Relaxed crystal structures

CeRuAl (P-62m), relaxed in r2SCAN:
{"group": "P-62m", "cell": {"a": 6.834, "c": 4.245}, "sites": [["Ce", "3g", 0.5798, 0, 0.5], ["Al", "3f", 0.2309, 0, 0], ["Ru", "2c", "1/3", "2/3", 0], ["Ru", "1b", 0, 0, 0.5]]}

CeRu3Al2 (P-3m1), relaxed in r2SCAN:
{"group": "P-3m1", "cell": {"a": 4.442, "c": 5.433}, "sites": [["Ce", "1a", 0, 0, 0], ["Ru", "1b", 0, 0, 0.5], ["Ru", "2d", "1/3", "2/3", 0.1859], ["Al", "2d", "1/3", "2/3", 0.6539]]}

CeOs3Al2 (P-3m1), relaxed in r2SCAN:
{"group": "P-3m1", "cell": {"a": 4.464, "c": 5.482}, "sites": [["Ce", "1a", 0, 0, 0], ["Os", "1b", 0, 0, 0.5], ["Os", "2d", "1/3", "2/3", 0.19], ["Al", "2d", "1/3", "2/3", 0.6592]]}

CeRu5Al4 (R-3m), relaxed in r2SCAN:
{"group": "R-3m", "cell": {"a": 4.321, "c": 26.844}, "sites": [["Ce", "3a", 0, 0, 0], ["Ru", "6c", 0, 0, 0.1016], ["Al", "6c", 0, 0, 0.1972], ["Ru", "6c", 0, 0, 0.2959], ["Al", "6c", 0, 0, 0.4075], ["Ru", "3b", 0, 0, 0.5]]}

CeFe5Al4 (R-3m), relaxed in PBE:
{"group": "R-3m", "cell": {"a": 4.171, "c": 25.652}, "sites": [["Ce", "3a", 0, 0, 0], ["Fe", "6c", 0, 0, 0.1001], ["Al", "6c", 0, 0, 0.1975], ["Fe", "6c", 0, 0, 0.2969], ["Al", "6c", 0, 0, 0.4072], ["Fe", "3b", 0, 0, 0.5]]}

CeRu2Al2 (P-3m1), relaxed in r2SCAN:
{"group": "P-3m1", "cell": {"a": 4.46, "c": 5.204}, "sites": [["Ce", "1a", 0, 0, 0], ["Ru", "2d", "1/3", "2/3", 0.1493], ["Al", "2d", "1/3", "2/3", 0.6271]]}

CeRu4Al3 (Im-3m), relaxed in r2SCAN:
{"group": "Im-3m", "cell": {"a": 6.202}, "sites": [["Ce", "2a", 0, 0, 0], ["Al", "6b", 0, 0.5, 0.5], ["Ru", "8c", 0.25, 0.25, 0.25]]}

CeRu5Al4 (C2/m), no spin, relaxed in r2SCAN:
{"group": "C2/m", "cell": {"a": 8.692, "b": 6.16, "c": 11.065, "beta": 101.36}, "sites": [["Ce", "4i", 0.8015, 0, 0.2047], ["Al", "2a", 0, 0, 0], ["Al", "2b", 0, 0.5, 0], ["Al", "4i", 0.3006, 0, 0.2032], ["Al", "4i", 0.1071, 0, 0.4066], ["Al", "4i", 0.5971, 0, 0.406], ["Ru", "4e", 0.25, 0.25, 0], ["Ru", "8j", 0.0506, 0.2502, 0.2025], ["Ru", "8j", 0.3513, 0.2468, 0.4037]]}

CeRu5Al4 (C2/m), no spin, relaxed in r2SCAN:
{"group": "C2/m", "cell": {"a": 13.072, "b": 4.303, "c": 5.347, "beta": 105.73}, "sites": [["Ce", "2a", 0, 0, 0], ["Al", "4i", 0.2039, 0, 0.794], ["Al", "4i", 0.3938, 0, 0.5848], ["Ru", "2c", 0, 0, 0.5], ["Ru", "4i", 0.2024, 0, 0.3032], ["Ru", "4i", 0.3947, 0, 0.1027]]}

CeRu5Al4 (C2/m), no spin, relaxed in r2SCAN:
{"group": "C2/m", "cell": {"a": 8.692, "b": 6.174, "c": 11.026, "beta": 101.33}, "sites": [["Ce", "4i", 0.0504, 0, 0.2028], ["Al", "4i", 0.2578, 0, -0.0001], ["Al", "4i", 0.5514, 0, 0.204], ["Al", "4i", 0.356, 0, 0.4061], ["Al", "4i", 0.8467, 0, 0.4068], ["Ru", "4g", 0, 0.2599, 0], ["Ru", "8j", 0.3006, 0.2497, 0.2021], ["Ru", "8j", 0.1006, 0.2528, 0.403]]}

CeRu5Al4 (C2/m), relaxed in r2SCAN:
{"group": "C2/m", "cell": {"a": 8.692, "b": 6.174, "c": 11.026, "beta": 101.33}, "sites": [["Ce", "4i", 0.0504, 0, 0.2028], ["Al", "4i", 0.2578, 0, -0.0001], ["Al", "4i", 0.5514, 0, 0.2041], ["Al", "4i", 0.356, 0, 0.4061], ["Al", "4i", 0.8467, 0, 0.4068], ["Ru", "4g", 0, 0.2599, 0], ["Ru", "8j", 0.3006, 0.2497, 0.2021], ["Ru", "8j", 0.1006, 0.2528, 0.403]]}

CeRu5Al4 (C2/m), relaxed in PBE:
{"group": "C2/m", "cell": {"a": 8.753, "b": 6.209, "c": 11.114, "beta": 101.33}, "sites": [["Ce", "4i", 0.0504, 0, 0.2028], ["Al", "4i", 0.2557, 0, -0.0001], ["Al", "4i", 0.5516, 0, 0.2048], ["Al", "4i", 0.3549, 0, 0.4048], ["Al", "4i", 0.8472, 0, 0.4057], ["Ru", "4g", 0, 0.2619, 0], ["Ru", "8j", 0.3006, 0.2497, 0.2019], ["Ru", "8j", 0.1008, 0.2534, 0.4042]]}

CeRu2Al (Fm-3m), relaxed in r2SCAN:
{"group": "Fm-3m", "cell": {"a": 6.446}, "sites": [["Ce", "4a", 0, 0, 0], ["Al", "4b", 0.5, 0.5, 0.5], ["Ru", "8c", 0.25, 0.25, 0.25]]}
